Relaxed point defects in Lu2O2Se (P-3m1)

Each is one defect in a periodic cell, named by the atoms that it adds and removes. Nearby atoms may have rearranged, and its site needn't be the most stable one. Unless it was free, the lattice is the bulk crystal's, which may come from another functional.

One O vacancy (Lu24O23Se12, charge +1, atomic moments summing to 0.4 μB), loosely relaxed in r2SCAN:
59
Lattice="7.4843 0 -6.6798 -3.7422 6.4816 -6.6798 3.7422 6.4816 6.6798" pbc="T T T"
O 1.839 5.4 -9.176
O 5.629 5.391 -9.179
Lu 3.734 4.324 -8.625
Lu 1.785 7.522 -8.575
Lu 5.693 7.513 -8.574
Se 1.88 3.252 -6.68
Se 5.607 3.257 -6.685
Se -0.033 6.488 -6.663
Se 3.745 6.51 -6.732
Se 5.594 9.713 -6.733
Lu 7.483 2.162 -4.854
Lu 3.742 8.645 -4.75
Lu 3.749 2.175 -4.729
Lu -1.885 5.403 -4.729
Lu 1.871 5.4 -4.745
Lu 5.621 5.4 -4.729
Lu -0.008 8.64 -4.727
Lu 7.488 8.644 -4.745
Lu 5.615 11.893 -4.73
O 0 4.328 -4.192
O 3.76 4.333 -4.185
O 1.874 7.561 -4.2
O 5.613 7.568 -4.199
O 3.741 10.803 -4.199
O 7.468 10.812 -4.187
O 5.687 1.127 -4.111
O 7.483 4.232 -4.108
O -1.949 7.608 -4.109
O 0.001 2.165 -2.508
O 3.721 2.157 -2.5
O 1.876 5.399 -2.506
O 5.627 5.437 -2.495
O 9.355 5.425 -2.499
O 0.02 8.62 -2.494
O 3.74 8.645 -2.506
O 7.485 8.651 -2.506
O 1.865 11.881 -2.506
Lu 1.853 1.076 -1.955
Lu 0.013 4.311 -1.954
Lu 9.361 7.584 -1.955
Lu 3.748 4.33 -1.944
Lu 7.487 4.418 -1.892
Lu 1.891 7.554 -1.946
Lu 5.609 7.59 -1.946
Lu 0.001 10.798 -1.944
Lu 3.723 10.791 -1.944
Se 1.888 3.239 -0.003
Se 5.628 3.231 -0.05
Se 0.012 6.46 0.017
Se 3.747 6.47 0
Se 7.498 6.509 0.017
Se 11.218 6.474 -0.005
Se 1.858 9.725 -0.001
Lu 5.611 5.403 1.936
Lu 3.744 8.644 1.925
Lu 1.876 5.391 1.951
O 3.74 4.305 2.495
O 1.869 7.56 2.488
O 5.619 7.559 2.488

One Se vacancy (Lu24O24Se11, charge -2), loosely relaxed in r2SCAN:
59
Lattice="7.4843 0 -6.6798 -3.7422 6.4816 -6.6798 3.7422 6.4816 6.6798" pbc="T T T"
O 1.776 5.334 -9.179
O 5.724 5.349 -9.189
O 3.733 8.76 -9.185
Lu 3.758 4.423 -8.696
Lu 1.955 7.501 -8.691
Lu 5.519 7.52 -8.704
Se 5.631 3.219 -6.683
Se -0.029 6.478 -6.681
Se 3.746 6.486 -6.681
Se 5.629 9.748 -6.681
Lu 3.762 8.657 -4.751
Lu 7.476 1.963 -4.719
Lu 3.685 2.19 -4.739
Lu 1.85 5.404 -4.748
Lu 5.623 5.378 -4.748
Lu -2.037 5.503 -4.723
Lu 7.492 8.574 -4.743
Lu 0.062 8.68 -4.732
Lu 5.781 11.973 -4.709
O 5.476 1.151 -4.213
O 0.036 4.292 -4.188
O 3.73 4.336 -4.189
O 7.492 4.36 -4.184
O 5.612 7.539 -4.191
O -1.741 7.646 -4.221
O 1.897 7.558 -4.187
O 7.494 10.645 -4.214
O 3.711 10.789 -4.189
O 0.007 2.135 -2.485
O 3.699 2.172 -2.493
O 1.886 5.41 -2.502
O 5.599 5.407 -2.502
O 9.375 5.418 -2.482
O 3.754 8.621 -2.503
O 7.501 8.597 -2.497
O 0.034 8.673 -2.492
O 1.848 11.896 -2.484
Lu 0.034 4.3 -1.959
Lu 7.488 4.357 -1.954
Lu 3.708 10.783 -1.962
Lu 1.863 1.063 -1.915
Lu 3.741 4.308 -1.944
Lu 1.867 7.568 -1.946
Lu 5.63 7.566 -1.948
Lu 9.379 7.56 -1.916
Lu -0.007 10.822 -1.917
Se 1.857 3.209 0.008
Se 5.626 3.24 -0.023
Se -0.003 6.473 -0.025
Se 3.749 6.473 -0.004
Se 7.521 6.481 0.007
Se 1.859 9.747 0.004
Se 5.613 9.729 -0.025
Lu 1.864 5.384 1.943
Lu 5.63 5.403 1.943
Lu 3.736 8.653 1.942
O 3.747 4.349 2.502
O 1.893 7.539 2.5
O 5.592 7.555 2.499

One Se vacancy (Lu24O24Se11, charge -1, atomic moments summing to 0.5 μB), relaxed in r2SCAN:
59
Lattice="7.4843 0 -6.6798 -3.7422 6.4816 -6.6798 3.7422 6.4816 6.6798" pbc="T T T"
O 1.852 5.383 -9.183
O 5.642 5.392 -9.185
O 3.739 8.669 -9.183
Lu 3.753 4.332 -8.655
Lu 1.879 7.549 -8.654
Lu 5.6 7.562 -8.659
Se 5.627 3.213 -6.686
Se -0.03 6.486 -6.685
Se 3.74 6.488 -6.695
Se 5.634 9.749 -6.686
Lu 7.482 2.022 -4.743
Lu 3.701 2.178 -4.739
Lu 1.847 5.411 -4.746
Lu 5.617 5.373 -4.747
Lu -1.987 5.471 -4.745
Lu 7.494 8.593 -4.74
Lu 0.043 8.672 -4.736
Lu 3.77 8.655 -4.748
Lu 5.735 11.947 -4.74
O 5.518 1.134 -4.196
O -0.003 4.32 -4.192
O 3.724 4.332 -4.191
O 7.486 4.314 -4.191
O 5.617 7.537 -4.19
O -1.774 7.619 -4.199
O 1.895 7.569 -4.189
O 7.49 10.689 -4.195
O 3.75 10.804 -4.192
O -0.008 2.157 -2.491
O 3.707 2.17 -2.491
O 1.866 5.415 -2.505
O 5.605 5.389 -2.504
O 9.365 5.393 -2.49
O 3.762 8.638 -2.504
O 7.496 8.605 -2.493
O 0.03 8.668 -2.493
O 1.876 11.894 -2.491
Lu -0.001 4.32 -1.962
Lu 7.487 4.318 -1.962
Lu 3.745 10.804 -1.963
Lu 1.842 1.071 -1.922
Lu 3.726 4.316 -1.946
Lu 5.628 7.549 -1.947
Lu 9.381 7.537 -1.923
Lu 1.879 7.577 -1.945
Lu 0.012 10.835 -1.923
Se 1.853 3.213 0
Se 5.624 3.242 -0.016
Se 0.001 6.471 -0.017
Se 3.749 6.471 -0.008
Se 7.522 6.471 -0.001
Se 5.609 9.728 -0.017
Se 1.864 9.752 0
Lu 1.868 5.373 1.942
Lu 5.64 5.411 1.941
Lu 3.724 8.655 1.941
O 3.76 4.344 2.498
O 1.885 7.534 2.496
O 5.589 7.564 2.496

One Lu vacancy (Lu23O24Se12, charge -3), loosely relaxed in r2SCAN:
59
Lattice="7.4843 0 -6.6798 -3.7422 6.4816 -6.6798 3.7422 6.4816 6.6798" pbc="T T T"
O 1.918 5.331 -9.167
O 5.586 5.357 -9.158
O 3.74 8.65 -9.094
Lu 1.901 7.575 -8.718
Lu 5.585 7.587 -8.718
Lu 3.766 4.279 -8.6
Se 5.614 3.217 -6.68
Se 0.031 6.477 -6.734
Se 3.727 6.477 -6.68
Se 5.627 9.709 -6.68
Lu 5.597 5.377 -4.757
Lu 3.746 8.645 -4.769
Lu -0.013 8.668 -4.759
Lu 5.647 11.883 -4.753
Lu 3.748 2.157 -4.743
Lu -1.87 5.41 -4.74
Lu 1.853 5.413 -4.738
Lu 7.486 8.629 -4.741
O 0.003 4.307 -4.174
O 3.688 4.327 -4.182
O 1.876 7.578 -4.199
O 5.603 7.557 -4.202
O 3.756 10.792 -4.196
O 7.509 10.757 -4.183
O 5.321 0.902 -4.139
O 7.476 4.668 -4.134
O -1.566 7.399 -4.136
O 0 2.161 -2.498
O 3.717 2.214 -2.485
O 1.837 5.435 -2.503
O 5.528 5.399 -2.492
O 9.413 5.4 -2.481
O 3.744 8.644 -2.518
O 7.473 8.6 -2.507
O 0.041 8.715 -2.493
O 1.913 11.896 -2.499
Lu 7.479 4.295 -2.031
Lu 5.604 7.535 -1.964
Lu 1.856 7.588 -1.961
Lu 3.774 10.808 -1.961
Lu 1.88 1.107 -1.903
Lu -0.025 4.314 -1.901
Lu 3.694 4.327 -1.918
Lu 9.37 7.546 -1.901
Lu 0.025 10.839 -1.914
Se 0.028 0.017 -0.002
Se 1.849 3.253 0.001
Se 5.618 3.262 -0.001
Se 7.454 6.45 -0.047
Se -0.012 6.518 -0.047
Se 3.75 6.508 -0.001
Se 1.899 9.712 -0.002
Se 5.591 9.706 -0.003
Lu 1.869 5.397 1.938
Lu 5.633 5.409 1.946
Lu 3.743 8.643 1.953
O 3.775 4.363 2.502
O 1.881 7.571 2.504
O 5.599 7.566 2.504

One Lu vacancy (Lu23O24Se12, charge -2, atomic moments summing to 0.7 μB), loosely relaxed in r2SCAN:
59
Lattice="7.4843 0 -6.6798 -3.7422 6.4816 -6.6798 3.7422 6.4816 6.6798" pbc="T T T"
O 1.916 5.333 -9.157
O 5.582 5.358 -9.157
O 3.742 8.651 -9.081
Lu 1.905 7.578 -8.72
Lu 5.586 7.588 -8.709
Lu 3.765 4.284 -8.606
Se 5.649 3.2 -6.672
Se 0.018 6.492 -6.732
Se 3.733 6.484 -6.682
Se 5.621 9.753 -6.679
Lu 1.858 5.407 -4.753
Lu 5.608 5.39 -4.757
Lu 3.742 8.637 -4.76
Lu 3.745 2.158 -4.734
Lu -1.872 5.411 -4.728
Lu -0.002 8.642 -4.72
Lu 7.487 8.629 -4.742
Lu 5.628 11.882 -4.723
O 0.004 4.313 -4.188
O 3.702 4.331 -4.199
O 1.882 7.564 -4.193
O 5.604 7.568 -4.201
O 3.744 10.786 -4.195
O 7.502 10.761 -4.185
O 5.311 0.903 -4.133
O 7.48 4.662 -4.139
O -1.579 7.402 -4.129
O 0.016 2.171 -2.5
O 3.705 2.221 -2.478
O 1.846 5.419 -2.509
O 5.533 5.405 -2.494
O 9.416 5.412 -2.473
O 3.741 8.637 -2.512
O 7.481 8.603 -2.506
O 0.043 8.715 -2.478
O 1.911 11.888 -2.502
Lu 3.709 4.338 -1.96
Lu 7.485 4.293 -2.047
Lu 5.608 7.547 -1.969
Lu 1.853 7.579 -1.957
Lu 3.776 10.804 -1.956
Lu 1.887 1.088 -1.935
Lu -0.029 4.335 -1.934
Lu 9.379 7.56 -1.926
Lu 0.028 10.839 -1.932
Se 0.023 0.046 0.016
Se 1.814 3.206 0.037
Se 5.581 3.271 -0.003
Se 7.46 6.446 -0.049
Se 0 6.505 -0.047
Se 3.739 6.472 -0.003
Se 1.897 9.729 -0.004
Se 5.609 9.686 -0.006
Lu 3.749 8.647 1.948
Lu 1.859 5.412 1.959
Lu 5.62 5.399 1.952
O 3.761 4.351 2.494
O 1.89 7.582 2.497
O 5.602 7.555 2.492

One interstitial Lu atom (Lu25O24Se12, charge +2, atomic moments summing to 0.8 μB), loosely relaxed in r2SCAN:
61
Lattice="7.4843 0 -6.6798 -3.7422 6.4816 -6.6798 3.7422 6.4816 6.6798" pbc="T T T"
Se 3.756 6.487 -13.287
Lu 3.746 6.482 -10.034
O 1.911 5.431 -9.185
O 5.568 5.394 -9.209
O 3.731 8.606 -9.209
Lu 3.719 4.091 -8.462
Lu 5.786 7.63 -8.478
Lu 1.691 7.712 -8.461
Se 3.737 6.48 -6.751
Se 5.615 3.241 -6.68
Se 0 6.482 -6.682
Se 5.616 9.719 -6.681
Lu 7.516 2.398 -4.903
Lu -1.68 5.248 -4.905
Lu 5.443 11.813 -4.889
Lu 1.919 5.395 -4.752
Lu 5.599 5.446 -4.75
Lu 3.749 2.146 -4.723
Lu -0.011 8.647 -4.72
Lu 3.716 8.614 -4.749
Lu 7.495 8.646 -4.725
O 5.662 1.09 -4.154
O 0.078 4.281 -4.192
O 3.76 4.322 -4.205
O 7.496 4.407 -4.192
O -1.898 7.533 -4.18
O 1.867 7.546 -4.206
O 5.6 7.575 -4.203
O 3.692 10.769 -4.188
O 7.503 10.835 -4.156
O -0.012 2.157 -2.478
O 3.669 2.197 -2.491
O 1.875 5.408 -2.514
O 5.609 5.402 -2.515
O 9.372 5.39 -2.479
O 3.743 8.638 -2.511
O 7.479 8.559 -2.49
O 0.056 8.676 -2.495
O 1.881 11.896 -2.476
Lu -0.001 4.334 -1.96
Lu 7.477 4.317 -1.957
Lu 3.731 4.36 -1.96
Lu 5.583 7.532 -1.955
Lu 1.901 7.555 -1.961
Lu 3.762 10.798 -1.964
Lu 1.827 1.084 -1.932
Lu 9.373 7.518 -1.932
Lu 0.029 10.831 -1.934
Se 1.903 3.27 -0.015
Se 5.603 3.283 0.007
Se 0.037 6.47 0.007
Se 3.745 6.481 -0.001
Se 7.449 6.493 -0.012
Se 1.885 9.679 -0.012
Se 5.587 9.69 0.011
Lu 1.907 5.433 1.951
Lu 5.587 5.406 1.957
Lu 3.759 8.6 1.956
O 3.745 4.325 2.508
O 1.88 7.562 2.512
O 5.615 7.552 2.511

O in place of one Lu atom (Lu23O25Se12, charge -1), loosely relaxed in r2SCAN:
60
Lattice="7.4843 0 -6.6798 -3.7422 6.4816 -6.6798 3.7422 6.4816 6.6798" pbc="T T T"
Se 3.739 6.473 -13.306
O 1.897 5.328 -9.14
O 5.595 5.334 -9.136
O 3.736 8.64 -9.029
Lu 1.899 7.572 -8.675
Lu 5.582 7.586 -8.677
Lu 3.738 4.309 -8.638
Se 1.922 3.216 -6.656
Se 3.75 6.444 -6.66
Se 0.022 6.478 -6.698
Se 5.63 9.748 -6.654
Se 5.68 3.224 -6.574
Lu 3.723 2.126 -4.675
Lu -1.863 5.416 -4.71
Lu 1.872 5.398 -4.735
Lu 5.627 5.428 -4.692
Lu 0.025 8.616 -4.66
Lu 3.744 8.637 -4.727
Lu 7.486 8.641 -4.72
Lu 5.596 11.887 -4.705
O 0.011 4.311 -4.176
O 3.73 4.321 -4.177
O 1.901 7.543 -4.156
O 5.614 7.591 -4.159
O 3.727 10.779 -4.165
O 7.49 10.781 -4.174
O 5.324 0.917 -4.096
O 7.484 4.642 -4.099
O -1.589 7.405 -4.1
O 0.003 2.169 -2.49
O 1.852 5.393 -2.485
O 5.537 5.417 -2.462
O 3.748 8.636 -2.471
O 7.496 8.629 -2.466
O 1.894 11.883 -2.476
O 3.668 2.211 -2.437
O 9.415 5.415 -2.432
O 0.055 8.693 -2.441
Lu -0.018 4.331 -1.955
Lu 3.728 4.341 -1.971
Lu 7.47 4.281 -1.992
Lu 1.866 1.063 -1.927
Lu 9.355 7.54 -1.91
Lu 1.87 7.56 -1.918
Lu 5.615 7.552 -1.918
Lu 0.025 10.81 -1.922
Lu 3.759 10.798 -1.928
Se 5.538 3.24 0.02
Se -0.007 6.487 -0.021
Se 3.714 6.461 0.02
Se 7.459 6.457 -0.016
Se 1.894 9.713 0.019
Se 1.817 3.245 0.142
O 0.125 2.365 0.204
Lu 1.859 5.434 2.026
Lu 5.615 5.387 1.955
Lu 3.742 8.64 1.966
O 3.752 4.333 2.525
O 5.585 7.536 2.524
O 1.877 7.587 2.532

O in place of one Lu atom (Lu23O25Se12, charge -3), loosely relaxed in r2SCAN:
60
Lattice="7.4843 0 -6.6798 -3.7422 6.4816 -6.6798 3.7422 6.4816 6.6798" pbc="T T T"
O 1.895 5.316 -9.161
O 5.493 5.308 -9.147
O 3.718 8.641 -9.102
Lu 1.875 7.562 -8.724
Lu 5.559 7.564 -8.701
Lu 3.715 4.238 -8.584
Se 5.596 3.203 -6.654
Se 0.014 6.488 -6.732
Se 3.681 6.467 -6.687
Se 7.44 6.478 -6.731
Se 5.598 9.693 -6.674
Se -3.721 6.502 -6.648
Lu 5.534 5.399 -4.756
Lu 3.709 8.62 -4.756
Lu 3.725 2.144 -4.748
Lu -1.91 5.356 -4.749
Lu 1.797 5.407 -4.738
Lu 7.455 8.584 -4.723
Lu -0.053 8.69 -4.685
Lu 5.618 11.852 -4.747
O -0.05 4.273 -4.191
O 3.647 4.322 -4.197
O 1.877 7.539 -4.164
O 5.555 7.555 -4.186
O 7.459 10.71 -4.178
O 3.747 10.76 -4.189
O 5.276 0.874 -4.134
O 7.399 4.844 -4.054
O -1.435 7.243 -4.051
O -0.008 2.141 -2.501
O 3.665 2.213 -2.491
O 1.783 5.383 -2.503
O 5.459 5.399 -2.466
O 3.712 8.624 -2.495
O 7.434 8.567 -2.484
O 0.021 8.73 -2.457
O 1.946 11.87 -2.484
O 9.413 5.377 -2.443
Lu 1.865 1.017 -1.95
Lu -0.133 4.323 -1.951
Lu 3.681 4.338 -1.957
Lu 7.447 4.289 -2.017
Lu 5.562 7.514 -1.944
Lu 9.35 7.532 -1.892
Lu 1.817 7.556 -1.948
Lu 0.034 10.842 -1.89
Lu 3.765 10.782 -1.941
Se 1.768 3.208 -0.226
Se 7.441 6.436 -0.05
Se 5.558 3.234 0.004
Se 3.685 6.467 0.014
Se 1.875 9.678 0.006
Se 5.557 9.679 0.012
O 1.731 3.172 1.565
Lu 5.649 5.396 1.938
Lu 1.858 5.348 2.011
Lu 3.707 8.606 1.957
O 5.581 7.536 2.486
O 1.855 7.579 2.537
O 3.852 4.414 2.558

O in place of one Lu atom (Lu23O25Se12, charge -2, atomic moments summing to 0.7 μB), loosely relaxed in r2SCAN:
60
Lattice="7.4843 0 -6.6798 -3.7422 6.4816 -6.6798 3.7422 6.4816 6.6798" pbc="T T T"
Se 3.723 6.484 -13.329
O 5.477 5.388 -9.176
O 1.881 5.323 -9.143
O 3.701 8.641 -9.071
Lu 1.877 7.559 -8.69
Lu 5.541 7.592 -8.702
Lu 3.702 4.262 -8.604
Se 5.518 3.218 -6.679
Se -0.014 6.509 -6.701
Se 3.703 6.46 -6.665
Se 5.6 9.696 -6.667
Lu -1.932 5.434 -4.75
Lu 3.723 2.135 -4.739
Lu 1.828 5.396 -4.735
Lu 5.589 5.361 -4.743
Lu 3.722 8.605 -4.742
Lu 7.454 8.603 -4.726
Lu 5.593 11.861 -4.722
Lu 0.003 8.675 -4.649
O -0.062 4.319 -4.195
O 3.67 4.309 -4.174
O 5.579 7.526 -4.18
O 3.751 10.743 -4.177
O 7.457 10.736 -4.181
O 5.281 0.888 -4.111
O 7.463 4.662 -4.107
O -1.593 7.409 -4.123
O 1.886 7.521 -4.145
O 3.66 2.204 -2.455
O 1.799 5.367 -2.47
O 5.485 5.365 -2.478
O 3.73 8.607 -2.48
O 7.429 8.583 -2.489
O 1.957 11.837 -2.47
O -0.001 2.172 -2.446
O 9.405 5.392 -2.418
O 0.027 8.693 -2.431
Lu 1.907 0.975 -2.003
Lu 3.683 4.316 -1.959
Lu 7.453 4.278 -2.008
Lu -0.153 4.404 -1.998
Lu 5.574 7.501 -1.938
Lu 9.327 7.548 -1.892
Lu 1.841 7.552 -1.919
Lu 0.037 10.816 -1.87
Lu 3.77 10.763 -1.925
Se 1.183 2.85 -0.191
Se 5.54 3.236 0.017
Se 3.692 6.439 0.021
Se 7.436 6.431 -0.036
Se -0.018 6.458 -0.031
Se 1.882 9.695 0.028
Se 5.56 9.678 0.023
O 2.275 3.486 1.021
Lu 1.885 5.394 2.048
Lu 5.646 5.366 1.951
Lu 3.715 8.636 1.972
O 5.574 7.527 2.482
O 1.869 7.598 2.548
O 3.852 4.402 2.631

O in place of one Lu atom (Lu23O25Se12, charge -4, atomic moments summing to 0.7 μB), loosely relaxed in r2SCAN:
60
Lattice="7.4843 0 -6.6798 -3.7422 6.4816 -6.6798 3.7422 6.4816 6.6798" pbc="T T T"
O 1.964 5.245 -9.205
O 5.643 5.306 -9.174
O 3.973 8.525 -9.101
Lu 1.968 7.751 -8.894
Lu 5.731 7.51 -8.699
Lu 3.811 4.279 -8.617
Se 0.059 6.49 -6.781
Se 5.689 3.159 -6.688
Se -3.705 6.492 -6.653
Se 3.771 6.459 -6.699
Se 5.652 9.702 -6.717
Lu -1.831 5.37 -4.758
Lu 1.809 5.442 -4.774
Lu 0.046 8.644 -4.751
Lu 3.786 8.599 -4.798
Lu 7.519 8.589 -4.774
Lu 5.661 11.767 -4.764
Lu 3.848 2.215 -4.659
Lu 5.577 5.259 -4.678
O 3.546 4.388 -4.258
O 5.242 0.733 -4.197
O 0.019 4.274 -4.201
O 7.566 4.829 -4.19
O 1.917 7.576 -4.211
O 5.643 7.595 -4.233
O 3.766 10.746 -4.227
O 7.568 10.721 -4.209
O -1.452 7.33 -4.139
O 5.561 3.261 -3.236
O 0.017 2.143 -2.508
O 1.841 5.424 -2.517
O 9.507 5.408 -2.513
O 5.486 5.608 -2.481
O 3.765 8.648 -2.534
O 7.538 8.609 -2.529
O 0.116 8.705 -2.499
O 1.94 11.85 -2.526
O 3.531 2.115 -2.449
Lu 7.339 4.154 -2.215
Lu 3.839 4.246 -2.062
Lu 1.912 7.553 -1.97
Lu 5.646 7.623 -1.982
Lu 3.822 10.809 -1.983
Lu 1.835 1.021 -1.93
Lu 0.032 4.297 -1.937
Lu 9.387 7.514 -1.94
Lu 0.055 10.817 -1.943
Se 7.487 6.397 -0.112
Se 0.052 6.475 -0.065
Se 1.855 3.212 0.042
Se 5.626 3.256 0.001
Se 3.778 6.46 -0.023
Se 1.947 9.703 -0.024
Se 5.642 9.68 -0.008
Lu 1.961 5.436 1.934
Lu 5.678 5.402 1.917
Lu 3.794 8.623 1.93
O 3.834 4.33 2.472
O 5.601 7.522 2.466
O 1.931 7.584 2.477

Se in place of one Lu atom (Lu23O24Se13, charge +1), loosely relaxed in r2SCAN:
60
Lattice="7.4843 0 -6.6798 -3.7422 6.4816 -6.6798 3.7422 6.4816 6.6798" pbc="T T T"
O 1.832 5.398 -9.187
O 5.594 5.318 -9.144
O 3.746 8.649 -9.076
Lu 3.665 4.353 -8.686
Lu 1.903 7.598 -8.671
Lu 5.571 7.564 -8.667
Se 1.899 3.235 -6.683
Se 3.764 6.442 -6.69
Se -0.008 6.47 -6.702
Se 5.635 9.768 -6.686
Se 7.476 0.108 -6.565
Se 5.714 3.197 -6.567
Se 7.46 2.139 -5.293
Lu 1.895 5.394 -4.758
Lu 7.473 8.667 -4.76
Lu 3.715 2.151 -4.714
Lu -1.85 5.373 -4.702
Lu 5.64 5.456 -4.715
Lu 0.014 8.582 -4.721
Lu 3.737 8.64 -4.741
Lu 5.549 11.887 -4.723
O 5.516 1.051 -4.202
O 0.024 4.306 -4.183
O 3.77 4.327 -4.201
O 7.495 4.487 -4.165
O -1.765 7.456 -4.173
O 1.894 7.529 -4.176
O 5.621 7.604 -4.174
O 3.696 10.793 -4.178
O 7.449 10.823 -4.202
O -0.002 2.158 -2.457
O 3.691 2.197 -2.479
O 1.887 5.362 -2.486
O 5.597 5.435 -2.493
O 9.427 5.429 -2.468
O 0.019 8.622 -2.503
O 3.736 8.644 -2.489
O 7.505 8.68 -2.488
O 1.819 11.884 -2.49
Lu 1.884 1.061 -1.986
Lu 0.005 4.341 -1.976
Lu 7.492 4.291 -1.985
Lu 3.791 4.356 -2
Lu 9.33 7.558 -1.988
Lu -0.001 10.726 -2.012
Lu 1.876 7.546 -1.934
Lu 5.618 7.582 -1.931
Lu 3.712 10.8 -1.935
Se 5.56 3.234 -0.01
Se -0.004 6.482 -0.026
Se 3.723 6.46 -0.003
Se 7.478 6.489 -0.02
Se 1.855 9.755 -0.004
Se 1.758 3.164 0.116
Lu 5.589 5.378 1.915
Lu 3.74 8.642 1.935
Lu 1.865 5.427 1.971
O 3.729 4.283 2.471
O 5.59 7.545 2.489
O 1.868 7.589 2.49

Se in place of one Lu atom (Lu23O24Se13, charge -5), loosely relaxed in r2SCAN:
60
Lattice="7.4843 0 -6.6798 -3.7422 6.4816 -6.6798 3.7422 6.4816 6.6798" pbc="T T T"
O 2.035 5.295 -9.193
O 5.616 5.372 -9.227
Lu 1.86 7.565 -8.755
Lu 3.822 4.244 -8.71
Lu 5.753 7.526 -8.681
O 3.982 8.5 -8.691
Se 5.544 3.23 -6.969
Se 0.049 6.483 -6.76
Se 3.741 6.38 -6.662
Se 5.715 9.722 -6.658
Lu 5.586 5.263 -4.754
Lu -1.853 5.441 -4.779
Lu 1.843 5.426 -4.765
Lu 7.49 8.543 -4.785
Lu 3.77 8.567 -4.839
Lu 0.042 8.713 -4.769
Lu 5.615 11.824 -4.772
Lu 3.734 2.152 -4.723
O 0.004 4.322 -4.211
O 3.577 4.332 -4.189
O 5.587 7.53 -4.25
O 1.892 7.575 -4.224
O 3.802 10.649 -4.239
O 7.567 10.71 -4.245
Se 6.315 2.624 -4.124
O -1.484 7.414 -4.145
O 7.562 5.308 -4.004
O 4.348 0.296 -3.866
O 7.468 8.55 -2.587
O 0.03 2.173 -2.518
O 5.442 5.41 -2.496
O 9.554 5.361 -2.489
O 1.822 5.461 -2.518
O 3.772 8.625 -2.544
O 0.127 8.745 -2.509
O 1.983 11.894 -2.497
O 3.589 2.267 -2.42
Lu 7.458 4.22 -2.127
Lu 5.62 7.502 -2.031
Lu 9.385 7.523 -1.977
Lu 1.906 7.592 -1.981
Lu 3.853 10.824 -2.021
Lu 1.879 1.098 -1.938
Lu -0.017 4.308 -1.942
Lu 3.666 4.334 -1.937
Lu 0.116 10.843 -1.93
Se 7.508 6.422 -0.157
Se 0.051 6.491 -0.089
Se 0.022 0.028 0.021
Se 5.628 3.261 -0.034
Se 3.793 6.526 -0.023
Se 1.948 9.724 -0.038
Se 5.626 9.686 -0.046
Se 1.833 3.284 0.07
Lu 1.999 5.457 1.931
Lu 3.758 8.678 1.909
Lu 5.81 5.482 1.962
O 3.915 4.391 2.478
O 1.952 7.61 2.463
O 5.51 7.59 2.48

Se in place of one Lu atom (Lu23O24Se13, charge -2, atomic moments summing to 0.8 μB), loosely relaxed in r2SCAN:
60
Lattice="7.4843 0 -6.6798 -3.7422 6.4816 -6.6798 3.7422 6.4816 6.6798" pbc="T T T"
O 1.897 5.332 -9.179
O 5.543 5.292 -9.158
O 3.752 8.659 -9.174
Lu 5.654 7.528 -8.669
Lu 1.847 7.552 -8.72
Lu 3.726 4.248 -8.611
Se 5.574 3.24 -6.68
Se 0.011 6.476 -6.749
Se 3.703 6.497 -6.724
Se 5.603 9.689 -6.707
Lu -1.897 5.3 -4.763
Lu 1.8 5.408 -4.752
Lu 5.509 5.437 -4.781
Lu 3.724 8.652 -4.774
Lu 5.63 11.873 -4.759
Lu 3.734 2.161 -4.749
Lu 7.469 8.577 -4.735
Lu 0.026 8.671 -4.707
Se 8.223 2.608 -4.577
O -0.019 4.266 -4.194
O 3.652 4.339 -4.203
O 1.885 7.557 -4.194
O 5.554 7.575 -4.208
O 7.464 10.707 -4.193
O 3.75 10.784 -4.209
O 5.304 0.905 -4.137
O -1.354 7.192 -4.064
O 7.406 5.007 -4.042
O 0.004 2.142 -2.494
O 3.671 2.22 -2.475
O 1.804 5.395 -2.5
O 5.453 5.41 -2.479
O 3.726 8.641 -2.514
O 7.458 8.569 -2.504
O 0.057 8.711 -2.468
O 1.919 11.88 -2.512
O 9.434 5.405 -2.446
Lu 3.682 4.342 -1.964
Lu 7.468 4.377 -1.985
Lu 5.577 7.536 -1.962
Lu 1.855 7.563 -1.955
Lu 3.762 10.798 -1.962
Lu 1.863 1.049 -1.947
Lu -0.074 4.297 -1.946
Lu 9.371 7.549 -1.891
Lu 0.034 10.832 -1.912
Se -0.018 6.48 -0.063
Se 7.443 6.453 -0.051
Se 1.827 3.227 -0.004
Se 5.599 3.25 -0.034
Se 3.722 6.479 0.002
Se 1.886 9.677 -0.006
Se 5.571 9.695 -0.007
Se 0.035 12.938 0.002
Lu 5.646 5.403 1.927
Lu 3.74 8.613 1.946
Lu 1.9 5.414 1.998
O 3.814 4.368 2.498
O 5.6 7.544 2.485
O 1.888 7.57 2.518

Se in place of one Lu atom (Lu23O24Se13, charge -4, atomic moments summing to 0.7 μB), loosely relaxed in r2SCAN:
60
Lattice="7.4843 0 -6.6798 -3.7422 6.4816 -6.6798 3.7422 6.4816 6.6798" pbc="T T T"
O 5.631 5.392 -9.193
O 2.053 5.317 -9.147
O 3.806 8.668 -8.897
Lu 3.835 4.275 -8.665
Lu 1.801 7.525 -8.687
Lu 5.659 7.587 -8.719
Se 5.581 3.276 -6.789
Se 0.045 6.494 -6.737
Se 3.763 6.459 -6.699
Se 5.672 9.756 -6.683
Lu 1.89 5.416 -4.762
Lu -1.861 5.467 -4.764
Lu 3.78 8.589 -4.801
Lu 7.51 8.646 -4.781
Lu 0.041 8.713 -4.77
Lu 3.76 2.105 -4.662
Lu 5.627 5.366 -4.749
Lu 5.606 11.941 -4.7
Se 6.585 1.683 -4.425
O 3.813 10.643 -4.253
O 3.713 4.346 -4.192
O 0.018 4.363 -4.209
O 5.647 7.549 -4.223
O 1.904 7.575 -4.221
O 7.543 10.772 -4.228
O 7.517 4.698 -4.141
O -1.52 7.444 -4.148
O 4.009 0.138 -3.618
O 7.503 8.605 -2.551
O 0.011 2.21 -2.521
O 5.567 5.435 -2.492
O 9.433 5.419 -2.514
O 1.86 5.465 -2.526
O 3.785 8.64 -2.529
O 0.09 8.719 -2.508
O 1.895 11.854 -2.511
O 3.739 2.335 -2.44
Lu 3.826 10.901 -2.067
Lu 1.956 1.089 -2.012
Lu 7.503 4.341 -2.037
Lu 1.904 7.614 -1.979
Lu 5.633 7.568 -1.98
Lu 9.418 7.564 -1.965
Lu 0.045 10.842 -1.988
Lu 0.014 4.335 -1.939
Lu 3.716 4.393 -1.922
Se 0.025 6.529 -0.067
Se 7.537 6.509 -0.075
Se 1.885 3.268 -0.021
Se 5.642 3.293 -0.007
Se 3.787 6.537 -0.014
Se 1.933 9.747 -0.043
Se 5.634 9.721 -0.022
Lu 1.916 5.404 1.914
Lu 3.715 8.707 1.917
Lu 5.825 5.513 1.993
O 3.82 4.391 2.458
O 1.898 7.584 2.466
O 5.491 7.668 2.456
Se 3.826 6.438 6.538
